Relaxed structures from a DFT study of the Si vacancy at the threading edge (a-type) dislocation in SiC (P63mc)

They can include metastable forms and reference structures, such as a clean host or a free molecule. Learned potentials proposed many of the starting structures, and made any amorphous part.

The defect in the dipole's cell (C240Si239, charge -2), relaxed in r2SCAN:
479
Lattice="13.9724 -16.1839 0.0157 16.7774 16.1839 -0.0009 0 0 10.0766" pbc="T T T"
Si 13.461 -11.267 0.012
Si 10.403 -11.229 0.016
Si 12.026 -8.582 0.01
Si 8.993 -8.55 0.012
Si 7.484 -5.948 0.006
Si 10.499 -5.922 0.009
Si 19.751 -5.763 0.012
Si 2.997 -3.269 0.005
Si 8.898 -3.309 0.014
Si 11.855 -3.196 0.008
Si 24.541 -3.043 0.015
Si 21.284 -2.896 0.03
Si 9.968 -0.522 0.012
Si 26.464 -0.408 0.021
Si 19.18 -0.288 0.043
Si 23.315 -0.274 0.048
Si 25.428 2.315 0.015
Si 28.449 2.252 0.016
Si 22.555 2.555 0.013
Si 9.048 4.888 0.005
Si 24.18 5.071 0.012
Si 4.799 -0.782 0.051
Si 7.118 -0.801 0.118
Si 7.723 2.067 0.056
C 16.939 2.358 1.849
C 19.79 2.557 1.839
C 14.76 -13.968 1.899
C 13.466 -11.276 1.902
C 16.603 -11.321 1.908
C 10.408 -11.24 1.898
C 8.992 -8.576 1.891
C 12.028 -8.601 1.897
C 15.107 -8.6 1.902
C 18.237 -8.595 1.907
C 21.341 -8.559 1.909
C 7.481 -5.986 1.879
C 10.504 -5.954 1.891
C 13.53 -5.911 1.896
C 16.617 -5.87 1.899
C 19.753 -5.745 1.911
C 22.872 -5.724 1.911
C 5.944 -3.454 1.858
C 8.918 -3.353 1.889
C 2.992 -3.279 1.883
C 11.863 -3.225 1.895
C 14.896 -3.184 1.894
C 18.011 -3.093 1.896
C 24.567 -3.053 1.908
C 21.302 -2.845 1.92
C 7.312 -0.793 1.913
C 4.625 -0.73 1.887
C 1.788 -0.502 1.879
C 10.067 -0.541 1.885
C 13.014 -0.47 1.886
C 29.536 -0.451 1.9
C 16.027 -0.422 1.888
C 26.47 -0.411 1.908
C 23.363 -0.262 1.94
C 19.035 -0.241 1.871
C 3.968 2.108 1.869
C 7.686 2.079 1.912
C 10.888 2.22 1.882
C 28.45 2.25 1.901
C 13.969 2.284 1.874
C 25.438 2.323 1.907
C 22.561 2.542 1.881
C 5.833 4.764 1.898
C 9.025 4.892 1.905
C 12.156 4.977 1.884
C 15.211 5.019 1.871
C 24.187 5.046 1.897
C 18.193 5.097 1.854
C 21.209 5.141 1.884
C 10.482 7.686 1.892
C 13.582 7.699 1.882
C 16.626 7.71 1.874
C 19.661 7.697 1.876
C 22.726 7.669 1.879
C 21.194 10.229 1.876
C 18.167 10.325 1.88
C 12.042 10.4 1.888
C 15.13 10.376 1.882
C 16.788 13.026 1.886
C 13.729 13.064 1.887
Si 13.139 -14.865 2.532
Si 11.891 -12.161 2.532
Si 14.984 -12.19 2.529
Si 19.801 -9.553 2.526
Si 10.489 -9.477 2.53
Si 13.551 -9.495 2.529
Si 16.662 -9.509 2.526
Si 5.947 -6.792 2.523
Si 8.995 -6.834 2.527
Si 12.023 -6.829 2.528
Si 15.089 -6.798 2.526
Si 18.214 -6.739 2.527
Si 21.318 -6.689 2.528
Si 7.452 -4.258 2.521
Si 4.443 -4.229 2.52
Si 10.42 -4.195 2.528
Si 13.413 -4.12 2.524
Si 16.508 -4.059 2.523
Si 26.093 -3.987 2.532
Si 19.705 -3.848 2.533
Si 22.891 -3.849 2.534
Si 5.98 -1.737 2.53
Si 8.739 -1.595 2.546
Si 3.147 -1.526 2.537
Si 11.595 -1.433 2.52
Si 14.596 -1.39 2.514
Si 17.705 -1.301 2.505
Si 24.803 -1.268 2.532
Si 27.943 -1.345 2.532
Si 9.404 1.203 2.511
Si 2.262 1.253 2.522
Si 12.529 1.312 2.509
Si 15.558 1.358 2.5
Si 26.858 1.355 2.53
Si 18.489 1.463 2.461
Si 7.483 3.839 2.517
Si 4.184 3.897 2.509
Si 10.65 4.014 2.507
Si 13.737 4.073 2.504
Si 16.756 4.125 2.495
Si 25.636 4.09 2.532
Si 19.713 4.267 2.493
Si 8.95 6.71 2.514
Si 12.055 6.779 2.51
Si 15.123 6.796 2.507
Si 18.146 6.832 2.507
Si 24.23 6.785 2.523
Si 21.192 6.858 2.517
Si 19.666 9.425 2.519
Si 10.463 9.514 2.514
Si 13.579 9.488 2.513
Si 16.636 9.466 2.514
Si 15.229 12.149 2.516
Si 18.245 12.074 2.52
Si 17.017 14.802 2.517
Si 21.441 -0.794 2.643
Si 5.319 0.925 2.552
Si 23.852 1.502 2.56
Si 22.669 4.219 2.557
Si 21.157 1.666 2.69
C 5.988 -1.761 4.346
C 13.138 -14.87 4.429
C 11.902 -12.168 4.428
C 14.991 -12.188 4.428
C 19.803 -9.567 4.434
C 10.491 -9.491 4.422
C 13.553 -9.499 4.425
C 16.663 -9.507 4.429
C 8.99 -6.854 4.41
C 5.945 -6.805 4.403
C 12.017 -6.841 4.42
C 15.084 -6.805 4.426
C 18.214 -6.748 4.434
C 21.321 -6.7 4.436
C 7.452 -4.286 4.393
C 4.447 -4.238 4.391
C 10.408 -4.214 4.411
C 13.398 -4.139 4.419
C 16.493 -4.068 4.428
C 26.099 -3.975 4.436
C 19.7 -3.867 4.445
C 22.905 -3.87 4.448
C 3.154 -1.561 4.406
C 8.739 -1.632 4.417
C 11.584 -1.469 4.414
C 14.576 -1.411 4.411
C 17.689 -1.32 4.403
C 27.96 -1.348 4.427
C 24.789 -1.218 4.426
C 5.135 0.935 4.353
C 9.552 1.206 4.407
C 2.229 1.263 4.423
C 12.549 1.298 4.41
C 15.575 1.347 4.398
C 26.838 1.353 4.425
C 18.583 1.455 4.367
C 7.464 3.779 4.42
C 4.174 3.904 4.414
C 10.655 4.011 4.41
C 13.731 4.061 4.404
C 16.766 4.104 4.393
C 25.642 4.078 4.429
C 19.743 4.258 4.368
C 8.94 6.689 4.417
C 12.053 6.774 4.411
C 15.123 6.784 4.403
C 18.152 6.819 4.394
C 21.208 6.834 4.395
C 24.22 6.764 4.41
C 19.67 9.411 4.398
C 10.463 9.503 4.42
C 13.581 9.486 4.411
C 16.638 9.455 4.403
C 15.241 12.142 4.41
C 18.251 12.056 4.4
C 17.038 14.785 4.411
C 21.409 -1.028 4.518
C 23.649 1.619 4.515
C 22.693 4.081 4.504
Si 20.001 2.514 4.916
Si 13.483 -11.279 5.049
Si 16.617 -11.329 5.04
Si 8.991 -8.582 5.05
Si 12.029 -8.602 5.049
Si 15.111 -8.604 5.045
Si 18.242 -8.613 5.043
Si 21.34 -8.584 5.044
Si 7.476 -5.982 5.043
Si 10.488 -5.951 5.046
Si 13.518 -5.916 5.044
Si 16.61 -5.875 5.045
Si 19.752 -5.761 5.044
Si 22.876 -5.741 5.047
Si 5.968 -3.422 5.038
Si 3.015 -3.286 5.034
Si 8.881 -3.339 5.043
Si 11.831 -3.237 5.042
Si 14.867 -3.19 5.04
Si 17.996 -3.093 5.044
Si 4.703 -0.721 5.001
Si 7.267 -0.647 5.021
Si 12.968 -0.481 5.041
Si 16.001 -0.429 5.029
Si 19.096 -0.26 5.017
Si 7.788 1.781 5.036
Si 3.944 2.085 5.025
Si 10.928 2.214 5.028
Si 13.981 2.264 5.029
Si 16.997 2.328 5.023
Si 5.844 4.715 5.024
Si 9 4.814 5.023
Si 12.144 4.962 5.027
Si 15.21 4.998 5.024
Si 18.211 5.074 5.023
Si 21.21 5.122 5.049
Si 10.473 7.656 5.029
Si 13.579 7.688 5.029
Si 16.63 7.698 5.029
Si 19.667 7.686 5.033
Si 22.723 7.67 5.044
Si 21.203 10.241 5.038
Si 18.177 10.318 5.034
Si 12.042 10.397 5.033
Si 15.139 10.37 5.033
Si 16.816 13.019 5.035
Si 13.751 13.063 5.035
Si 14.759 -13.973 5.053
Si 10.424 -11.246 5.057
Si 24.565 -3.031 5.053
Si 21.313 -2.89 5.063
Si 10.015 -0.561 5.051
Si 1.849 -0.509 5.051
Si 29.579 -0.456 5.056
Si 26.488 -0.41 5.051
Si 23.265 -0.237 5.061
Si 28.455 2.245 5.055
Si 25.421 2.331 5.074
Si 24.21 5.045 5.072
C 22.783 2.705 5.16
C 22.648 2.599 6.679
C 19.844 2.558 6.817
C 14.799 -13.972 6.946
C 13.477 -11.272 6.939
C 16.607 -11.32 6.937
C 10.419 -11.24 6.942
C 9 -8.561 6.929
C 12.028 -8.591 6.935
C 15.107 -8.597 6.938
C 18.237 -8.607 6.943
C 21.343 -8.573 6.945
C 7.483 -5.974 6.917
C 10.489 -5.931 6.928
C 13.52 -5.903 6.935
C 16.616 -5.871 6.942
C 19.752 -5.766 6.947
C 22.871 -5.738 6.95
C 5.943 -3.48 6.899
C 3.016 -3.281 6.906
C 8.863 -3.323 6.914
C 11.824 -3.218 6.928
C 14.875 -3.182 6.932
C 18.011 -3.095 6.943
C 5.078 -0.794 6.89
C 6.749 -0.8 6.906
C 1.98 -0.516 6.935
C 9.842 -0.546 6.941
C 12.921 -0.478 6.929
C 29.625 -0.456 6.943
C 15.966 -0.437 6.916
C 26.549 -0.421 6.94
C 18.998 -0.342 6.888
C 23.509 -0.337 6.921
C 4.041 2.106 6.933
C 7.673 2.067 6.944
C 10.89 2.223 6.927
C 28.485 2.245 6.942
C 13.967 2.276 6.918
C 16.964 2.328 6.902
C 25.479 2.306 6.946
C 5.842 4.757 6.928
C 9.033 4.881 6.92
C 12.159 4.979 6.92
C 15.217 5.015 6.911
C 18.205 5.105 6.9
C 24.209 5.081 6.936
C 21.199 5.203 6.903
C 10.484 7.676 6.925
C 13.586 7.701 6.92
C 16.631 7.718 6.912
C 19.658 7.719 6.909
C 22.729 7.696 6.918
C 21.194 10.24 6.912
C 18.174 10.338 6.913
C 12.044 10.4 6.928
C 15.139 10.383 6.921
C 16.818 13.031 6.919
C 13.747 13.066 6.926
C 24.562 -3.053 6.953
C 21.289 -2.885 6.969
Si 4.564 -2.486 7.545
Si 7.322 -2.493 7.547
Si 17.367 0.553 7.546
Si 20.146 0.882 7.535
Si 22.348 0.902 7.499
Si 5.864 2.877 7.546
Si 15.404 3.232 7.543
Si 18.336 3.362 7.51
Si 21.232 3.504 7.507
Si 7.41 5.734 7.55
Si 10.551 5.845 7.548
Si 13.656 5.908 7.546
Si 16.68 5.962 7.544
Si 12.029 8.593 7.55
Si 15.11 8.609 7.55
Si 13.311 -13.051 7.574
Si 16.482 -13.124 7.571
Si 18.234 -10.47 7.564
Si 11.976 -10.36 7.572
Si 15.07 -10.399 7.567
Si 8.964 -10.287 7.582
Si 7.491 -7.679 7.567
Si 10.517 -7.681 7.568
Si 13.564 -7.691 7.566
Si 16.664 -7.694 7.564
Si 19.782 -7.641 7.566
Si 5.955 -5.149 7.559
Si 8.958 -5.057 7.565
Si 11.968 -4.995 7.563
Si 15.028 -4.978 7.562
Si 18.136 -4.91 7.563
Si 24.471 -4.863 7.567
Si 21.301 -4.784 7.577
Si 10.247 -2.316 7.562
Si 13.271 -2.264 7.559
Si 16.349 -2.222 7.558
Si 26.219 -2.196 7.571
Si 19.518 -2.092 7.568
Si 23.031 -2.079 7.587
Si 3.719 0.327 7.556
Si 8.081 0.317 7.6
Si 0.515 0.438 7.559
Si 11.273 0.443 7.564
Si 14.351 0.49 7.556
Si 25.117 0.531 7.576
Si 28.162 0.473 7.574
Si 9.184 3.066 7.553
Si 12.355 3.18 7.553
Si 27.039 3.18 7.582
Si 24.12 3.353 7.553
Si 19.676 6.01 7.559
Si 22.722 5.993 7.571
Si 21.192 8.537 7.559
Si 8.908 8.582 7.552
Si 18.149 8.599 7.552
Si 19.72 11.17 7.555
Si 13.622 11.284 7.552
Si 16.694 11.264 7.552
Si 18.401 13.901 7.553
Si 15.351 13.955 7.554
C 7.493 -7.676 9.446
C 5.957 -5.137 9.435
C 8.981 -5.062 9.45
C 4.507 -2.489 9.425
C 7.395 -2.502 9.426
C 3.526 0.353 9.43
C 11.386 0.465 9.449
C 14.438 0.511 9.448
C 17.49 0.582 9.43
C 20.427 0.886 9.413
C 22.055 0.9 9.401
C 12.394 3.203 9.448
C 15.433 3.257 9.429
C 24.072 3.338 9.426
C 18.351 3.376 9.391
C 21.223 3.54 9.378
C 13.672 5.925 9.442
C 16.691 5.973 9.428
C 19.686 6.02 9.436
C 22.727 5.999 9.441
C 21.197 8.539 9.44
C 15.111 8.619 9.443
C 18.147 8.603 9.439
C 19.704 11.167 9.443
C 13.608 11.293 9.449
C 16.679 11.272 9.446
C 18.35 13.91 9.446
C 15.306 13.964 9.45
C 14.393 -15.734 9.462
C 16.439 -13.11 9.468
C 13.27 -13.041 9.467
C 18.227 -10.464 9.474
C 11.958 -10.355 9.463
C 15.052 -10.392 9.468
C 8.943 -10.293 9.461
C 10.519 -7.683 9.456
C 13.564 -7.684 9.463
C 16.666 -7.687 9.468
C 19.78 -7.627 9.474
C 11.988 -4.988 9.458
C 15.046 -4.967 9.461
C 18.148 -4.898 9.466
C 24.462 -4.853 9.471
C 21.303 -4.777 9.484
C 10.309 -2.305 9.454
C 13.325 -2.25 9.456
C 16.397 -2.205 9.459
C 26.179 -2.186 9.471
C 19.568 -2.08 9.474
C 22.992 -2.067 9.491
C 8.322 0.357 9.454
C 28.084 0.486 9.467
C 25 0.555 9.472
C 5.846 2.851 9.463
C 9.228 3.094 9.458
C 26.997 3.19 9.467
C 7.409 5.744 9.461
C 10.568 5.866 9.455
C 8.911 8.593 9.459
C 12.032 8.605 9.45
Si 16.994 2.351 10.044
Si 14.768 -13.969 10.087
Si 16.595 -11.32 10.088
Si 15.105 -8.591 10.085
Si 18.236 -8.604 10.084
Si 21.342 -8.57 10.086
Si 13.53 -5.888 10.083
Si 16.624 -5.859 10.081
Si 22.869 -5.737 10.09
Si 5.954 -3.415 10.07
Si 14.905 -3.159 10.08
Si 18.037 -3.073 10.08
Si 1.878 -0.5 10.07
Si 12.994 -0.455 10.077
Si 16.06 -0.408 10.078
Si 29.56 -0.445 10.09
Si 4.005 2.093 10.065
Si 10.919 2.235 10.073
Si 14 2.292 10.065
Si 19.856 2.556 10.052
Si 5.842 4.745 10.072
Si 12.175 4.987 10.068
Si 15.23 5.028 10.061
Si 18.216 5.106 10.055
Si 21.206 5.199 10.078
Si 10.49 7.682 10.071
Si 13.589 7.709 10.067
Si 16.634 7.724 10.067
Si 19.662 7.733 10.077
Si 22.731 7.708 10.082
Si 18.169 10.345 10.075
Si 21.201 10.263 10.079
Si 12.038 10.408 10.07
Si 15.132 10.391 10.071
Si 16.794 13.044 10.076
Si 13.722 13.076 10.074

The defect in the dipole's cell (C240Si239, charge -2), relaxed in r2SCAN:
479
Lattice="13.9724 -16.1839 0.0157 16.7774 16.1839 -0.0009 0 0 10.0766" pbc="T T T"
Si 13.435 -11.275 0.012
Si 10.365 -11.246 0.013
Si 8.975 -8.56 0.008
Si 21.333 -8.575 0.015
Si 7.479 -5.951 0.007
Si 10.494 -5.933 0.008
Si 19.744 -5.77 0.022
Si 22.872 -5.762 0.022
Si 2.996 -3.254 0.008
Si 8.902 -3.32 0.015
Si 11.856 -3.201 0.007
Si 24.537 -3.058 0.022
Si 21.283 -2.921 0.024
Si 9.965 -0.527 0.007
Si 26.441 -0.412 0.023
Si 29.549 -0.442 0.014
Si 19.175 -0.274 0.037
Si 23.263 -0.297 0.047
Si 4.007 2.103 0.001
Si 7.675 2.074 0.033
Si 28.409 2.245 0.018
Si 25.363 2.303 0.036
Si 9.031 4.883 0.003
Si 24.149 5.071 0.008
Si 21.193 10.272 0.005
Si 12.035 10.394 0
Si 13.717 13.075 0.001
Si 16.789 13.053 0.002
Si 4.801 -0.764 0.07
Si 7.119 -0.803 0.119
C 19.036 -0.219 1.83
C 14.756 -13.967 1.901
C 10.353 -11.263 1.898
C 13.437 -11.285 1.902
C 16.588 -11.321 1.909
C 8.969 -8.586 1.887
C 12.006 -8.614 1.896
C 15.091 -8.602 1.903
C 18.221 -8.59 1.91
C 21.333 -8.569 1.914
C 7.48 -5.979 1.878
C 10.495 -5.961 1.889
C 13.521 -5.913 1.896
C 16.612 -5.863 1.901
C 19.75 -5.756 1.921
C 22.884 -5.767 1.918
C 5.949 -3.445 1.862
C 8.915 -3.356 1.888
C 3.003 -3.247 1.889
C 11.859 -3.228 1.895
C 14.895 -3.175 1.893
C 18.024 -3.077 1.9
C 24.562 -3.068 1.919
C 21.327 -2.925 1.934
C 7.311 -0.769 1.93
C 4.659 -0.675 1.916
C 1.797 -0.488 1.876
C 10.058 -0.55 1.882
C 13.005 -0.469 1.88
C 16.027 -0.411 1.876
C 26.435 -0.416 1.909
C 29.529 -0.443 1.901
C 23.251 -0.309 1.939
C 4.035 2.108 1.883
C 7.532 2.054 1.909
C 10.858 2.207 1.883
C 28.378 2.242 1.905
C 14.018 2.279 1.88
C 25.23 2.299 1.918
C 17.125 2.366 1.876
C 20.285 2.583 1.855
C 22.066 2.562 1.867
C 5.811 4.79 1.897
C 9.003 4.864 1.904
C 12.154 4.955 1.889
C 15.229 5.011 1.878
C 24.128 5.039 1.879
C 18.227 5.094 1.866
C 21.178 5.249 1.86
C 10.48 7.653 1.897
C 13.582 7.685 1.888
C 16.629 7.712 1.88
C 19.641 7.74 1.874
C 22.719 7.7 1.876
C 21.189 10.249 1.878
C 12.042 10.383 1.894
C 15.128 10.378 1.887
C 18.16 10.355 1.882
C 16.788 13.044 1.888
C 13.727 13.066 1.893
Si 13.101 -14.859 2.532
Si 11.844 -12.17 2.531
Si 14.963 -12.189 2.527
Si 10.458 -9.497 2.529
Si 13.531 -9.503 2.529
Si 16.647 -9.506 2.528
Si 19.784 -9.538 2.529
Si 5.943 -6.776 2.524
Si 8.985 -6.845 2.526
Si 12.014 -6.84 2.527
Si 15.083 -6.795 2.526
Si 18.205 -6.734 2.531
Si 21.318 -6.703 2.537
Si 7.453 -4.263 2.522
Si 4.442 -4.216 2.522
Si 10.421 -4.205 2.527
Si 13.416 -4.119 2.522
Si 16.514 -4.041 2.522
Si 26.1 -4 2.538
Si 19.709 -3.863 2.548
Si 5.981 -1.737 2.532
Si 8.74 -1.61 2.537
Si 3.17 -1.487 2.535
Si 11.595 -1.437 2.518
Si 14.598 -1.373 2.509
Si 17.712 -1.254 2.49
Si 24.786 -1.274 2.547
Si 27.931 -1.336 2.536
Si 5.588 0.988 2.488
Si 9.365 1.173 2.508
Si 2.291 1.263 2.509
Si 12.551 1.307 2.508
Si 15.676 1.369 2.503
Si 26.728 1.355 2.538
Si 18.85 1.48 2.489
Si 23.489 1.462 2.546
Si 4.176 3.909 2.503
Si 7.435 3.866 2.511
Si 10.64 4.001 2.508
Si 13.755 4.064 2.508
Si 16.798 4.122 2.502
Si 25.549 4.064 2.53
Si 19.778 4.281 2.504
Si 22.563 4.262 2.514
Si 8.939 6.695 2.518
Si 12.058 6.757 2.516
Si 15.131 6.788 2.513
Si 18.157 6.838 2.515
Si 24.197 6.779 2.524
Si 21.174 6.923 2.518
Si 10.471 9.48 2.522
Si 13.583 9.476 2.518
Si 16.638 9.473 2.518
Si 19.653 9.454 2.521
Si 18.248 12.101 2.522
Si 15.231 12.154 2.52
Si 17.018 14.818 2.518
Si 22.917 -3.92 2.552
Si 21.582 -1.096 2.668
C 20.74 -0.439 4.191
C 5.988 -1.79 4.349
C 13.153 -14.863 4.429
C 11.879 -12.175 4.426
C 14.984 -12.188 4.426
C 19.788 -9.552 4.437
C 10.471 -9.506 4.421
C 13.542 -9.507 4.425
C 16.652 -9.504 4.43
C 8.988 -6.858 4.409
C 12.014 -6.854 4.419
C 5.939 -6.791 4.403
C 15.08 -6.802 4.426
C 18.209 -6.742 4.439
C 21.324 -6.718 4.445
C 7.453 -4.294 4.395
C 4.445 -4.234 4.393
C 10.416 -4.232 4.41
C 13.396 -4.14 4.418
C 16.499 -4.055 4.426
C 26.137 -4.022 4.44
C 8.766 -1.683 4.41
C 3.207 -1.511 4.409
C 11.567 -1.468 4.412
C 14.55 -1.402 4.406
C 28.002 -1.352 4.431
C 17.632 -1.284 4.389
C 24.918 -1.31 4.433
C 5.44 1.056 4.394
C 9.406 1.19 4.407
C 2.307 1.271 4.417
C 12.504 1.298 4.41
C 26.819 1.343 4.428
C 15.581 1.357 4.398
C 23.688 1.418 4.42
C 18.614 1.544 4.373
C 7.424 3.811 4.42
C 4.173 3.925 4.412
C 10.627 3.997 4.412
C 13.722 4.054 4.407
C 16.749 4.128 4.396
C 25.595 4.052 4.423
C 22.631 4.249 4.391
C 19.717 4.29 4.382
C 8.93 6.677 4.422
C 12.054 6.748 4.416
C 15.12 6.784 4.409
C 18.141 6.838 4.401
C 24.212 6.775 4.411
C 21.174 6.899 4.393
C 19.656 9.441 4.399
C 10.484 9.453 4.428
C 13.593 9.466 4.416
C 16.642 9.468 4.407
C 15.259 12.142 4.413
C 18.266 12.088 4.402
C 17.07 14.802 4.413
C 22.975 -3.988 4.463
C 19.732 -3.866 4.458
C 21.877 -1.316 4.552
Si 19.039 -0.187 4.946
Si 14.79 -13.971 5.047
Si 13.461 -11.289 5.047
Si 16.602 -11.321 5.041
Si 8.976 -8.589 5.046
Si 12.013 -8.619 5.047
Si 15.097 -8.603 5.045
Si 18.227 -8.6 5.047
Si 7.473 -5.993 5.045
Si 10.488 -5.969 5.045
Si 13.512 -5.92 5.043
Si 16.607 -5.863 5.045
Si 5.963 -3.451 5.046
Si 8.895 -3.384 5.049
Si 3.033 -3.257 5.036
Si 11.83 -3.241 5.04
Si 14.865 -3.181 5.036
Si 18.002 -3.055 5.039
Si 4.77 -0.677 5.005
Si 12.954 -0.484 5.038
Si 15.986 -0.427 5.019
Si 7.578 1.875 5.037
Si 4.019 2.115 5.018
Si 10.851 2.2 5.026
Si 28.44 2.236 5.049
Si 13.968 2.26 5.025
Si 25.347 2.283 5.047
Si 17.008 2.359 5.009
Si 5.819 4.758 5.028
Si 8.984 4.819 5.025
Si 12.138 4.941 5.03
Si 15.204 4.999 5.03
Si 24.156 5.035 5.047
Si 18.194 5.091 5.03
Si 21.177 5.185 5.021
Si 10.48 7.627 5.035
Si 13.581 7.673 5.034
Si 16.625 7.707 5.034
Si 19.646 7.72 5.036
Si 22.712 7.679 5.042
Si 21.194 10.244 5.04
Si 18.175 10.344 5.036
Si 12.059 10.364 5.04
Si 15.143 10.369 5.037
Si 16.826 13.034 5.037
Si 13.769 13.055 5.038
Si 10.383 -11.27 5.052
Si 21.333 -8.586 5.05
Si 19.755 -5.763 5.053
Si 22.906 -5.804 5.061
Si 24.617 -3.095 5.062
Si 21.432 -3.035 5.126
Si 7.306 -0.832 5.08
Si 9.998 -0.568 5.053
Si 1.877 -0.494 5.055
Si 29.601 -0.452 5.057
Si 23.453 -0.367 5.063
Si 26.53 -0.431 5.056
Si 22.356 2.53 5.073
Si 19.977 2.572 5.052
C 14.802 -13.971 6.943
C 10.394 -11.254 6.939
C 13.46 -11.279 6.939
C 16.595 -11.319 6.937
C 8.986 -8.568 6.927
C 12.015 -8.602 6.934
C 15.095 -8.6 6.939
C 18.224 -8.604 6.947
C 7.478 -5.976 6.919
C 10.485 -5.941 6.928
C 13.513 -5.907 6.934
C 16.609 -5.868 6.943
C 5.942 -3.481 6.907
C 3.022 -3.264 6.907
C 8.864 -3.336 6.919
C 11.819 -3.222 6.926
C 14.869 -3.18 6.929
C 18.007 -3.091 6.938
C 5.105 -0.779 6.888
C 6.76 -0.817 6.925
C 9.826 -0.552 6.939
C 1.996 -0.503 6.939
C 12.903 -0.479 6.927
C 29.632 -0.451 6.945
C 15.946 -0.435 6.909
C 26.553 -0.427 6.949
C 18.981 -0.335 6.852
C 23.524 -0.347 6.938
C 4.058 2.112 6.927
C 7.612 2.065 6.939
C 10.853 2.215 6.926
C 28.469 2.239 6.94
C 13.946 2.271 6.918
C 16.946 2.339 6.9
C 25.444 2.291 6.938
C 19.78 2.589 6.902
C 22.603 2.574 6.914
C 5.824 4.769 6.931
C 9.014 4.872 6.923
C 12.146 4.964 6.923
C 15.204 5.013 6.92
C 18.184 5.116 6.912
C 24.18 5.069 6.926
C 21.18 5.211 6.886
C 10.48 7.654 6.932
C 13.58 7.69 6.926
C 16.621 7.726 6.918
C 19.643 7.737 6.91
C 22.716 7.702 6.915
C 21.187 10.249 6.913
C 12.046 10.381 6.935
C 15.137 10.384 6.925
C 18.17 10.354 6.916
C 16.822 13.041 6.921
C 13.752 13.062 6.929
C 21.334 -8.581 6.951
C 19.748 -5.776 6.955
C 22.876 -5.771 6.965
C 24.575 -3.079 6.96
C 21.303 -2.939 7.005
Si 4.569 -2.477 7.548
Si 17.356 0.558 7.529
Si 20.115 0.892 7.529
Si 22.323 0.87 7.547
Si 15.395 3.224 7.547
Si 13.294 -13.058 7.571
Si 16.477 -13.121 7.569
Si 18.214 -10.459 7.567
Si 11.949 -10.375 7.57
Si 15.049 -10.402 7.567
Si 8.933 -10.302 7.57
Si 7.479 -7.686 7.565
Si 10.504 -7.695 7.567
Si 13.548 -7.698 7.565
Si 16.65 -7.69 7.566
Si 19.771 -7.643 7.572
Si 5.949 -5.156 7.564
Si 8.956 -5.074 7.568
Si 11.962 -5.003 7.562
Si 15.021 -4.976 7.561
Si 18.133 -4.905 7.563
Si 24.474 -4.885 7.578
Si 21.302 -4.813 7.602
Si 7.328 -2.52 7.569
Si 10.247 -2.326 7.563
Si 13.268 -2.266 7.557
Si 16.345 -2.214 7.554
Si 26.222 -2.202 7.577
Si 19.513 -2.083 7.551
Si 23.043 -2.099 7.59
Si 3.729 0.337 7.563
Si 8.082 0.319 7.595
Si 0.517 0.442 7.561
Si 11.263 0.437 7.561
Si 14.342 0.488 7.551
Si 25.108 0.525 7.591
Si 28.156 0.47 7.576
Si 5.836 2.898 7.558
Si 9.155 3.061 7.55
Si 12.339 3.168 7.551
Si 27.001 3.161 7.573
Si 24.082 3.34 7.578
Si 18.3 3.378 7.557
Si 21.19 3.52 7.555
Si 7.395 5.738 7.553
Si 10.544 5.83 7.553
Si 13.648 5.896 7.553
Si 16.668 5.968 7.553
Si 19.661 6.02 7.552
Si 22.702 5.99 7.559
Si 21.181 8.541 7.559
Si 8.907 8.563 7.562
Si 12.026 8.576 7.557
Si 15.103 8.608 7.555
Si 18.138 8.611 7.555
Si 19.716 11.18 7.557
Si 13.62 11.279 7.558
Si 16.689 11.273 7.556
Si 18.402 13.911 7.556
Si 15.351 13.96 7.557
C 7.483 -7.671 9.443
C 5.953 -5.13 9.438
C 4.512 -2.47 9.432
C 7.398 -2.503 9.44
C 3.535 0.364 9.435
C 11.373 0.46 9.444
C 14.426 0.508 9.442
C 17.479 0.588 9.406
C 20.403 0.898 9.404
C 22.021 0.877 9.423
C 15.442 3.248 9.44
C 18.353 3.39 9.436
C 21.196 3.591 9.373
C 13.665 5.912 9.449
C 16.684 5.979 9.439
C 19.663 6.049 9.425
C 22.709 6.015 9.431
C 15.101 8.619 9.449
C 18.132 8.623 9.441
C 21.186 8.554 9.439
C 19.701 11.185 9.446
C 16.67 11.284 9.449
C 18.35 13.92 9.448
C 14.391 -15.731 9.462
C 13.25 -13.05 9.469
C 16.438 -13.111 9.471
C 18.21 -10.46 9.476
C 11.931 -10.369 9.463
C 15.034 -10.397 9.47
C 8.918 -10.298 9.451
C 10.505 -7.691 9.455
C 13.548 -7.69 9.463
C 16.652 -7.686 9.47
C 19.77 -7.634 9.48
C 8.977 -5.066 9.451
C 11.98 -4.992 9.458
C 15.039 -4.967 9.461
C 18.146 -4.898 9.468
C 24.46 -4.872 9.48
C 21.303 -4.806 9.504
C 10.304 -2.308 9.453
C 13.319 -2.252 9.454
C 16.396 -2.204 9.456
C 26.173 -2.195 9.476
C 19.575 -2.081 9.465
C 22.987 -2.094 9.492
C 8.308 0.363 9.45
C 24.97 0.538 9.488
C 28.071 0.479 9.469
C 5.83 2.863 9.462
C 9.193 3.085 9.463
C 12.382 3.188 9.451
C 26.952 3.171 9.469
C 24.037 3.341 9.458
C 7.395 5.742 9.463
C 10.557 5.846 9.46
C 8.907 8.571 9.466
C 12.025 8.589 9.457
C 13.602 11.29 9.455
C 15.302 13.967 9.452
Si 14.753 -13.968 10.088
Si 16.578 -11.318 10.088
Si 12.008 -8.595 10.086
Si 15.09 -8.593 10.085
Si 18.221 -8.599 10.087
Si 13.524 -5.893 10.082
Si 16.619 -5.854 10.082
Si 5.95 -3.415 10.075
Si 14.907 -3.156 10.079
Si 18.045 -3.065 10.081
Si 1.876 -0.491 10.069
Si 12.992 -0.457 10.073
Si 16.062 -0.399 10.068
Si 10.905 2.225 10.073
Si 14.012 2.284 10.069
Si 17.027 2.343 10.072
Si 19.89 2.579 10.064
Si 22.486 2.566 10.078
Si 5.824 4.762 10.072
Si 12.17 4.972 10.072
Si 15.232 5.02 10.069
Si 18.216 5.119 10.071
Si 21.18 5.239 10.074
Si 10.486 7.663 10.076
Si 13.586 7.697 10.073
Si 16.629 7.728 10.073
Si 22.719 7.717 10.079
Si 19.646 7.753 10.076
Si 15.126 10.391 10.075
Si 18.161 10.361 10.077
